Relaxed crystal structures

Nd5Hf3N8 (R-3m), relaxed in r2SCAN:
{"group": "R-3m", "cell": {"a": 6.865, "c": 17.216}, "sites": [["Nd", "3a", 0, 0, 0], ["Nd", "3b", 0, 0, 0.5], ["Nd", "9d", 0.5, 0, 0.5], ["Hf", "9e", 0.5, 0, 0], ["N", "6c", 0, 0, 0.2628], ["N", "18h", 0.156, 0.844, 0.5941]]}
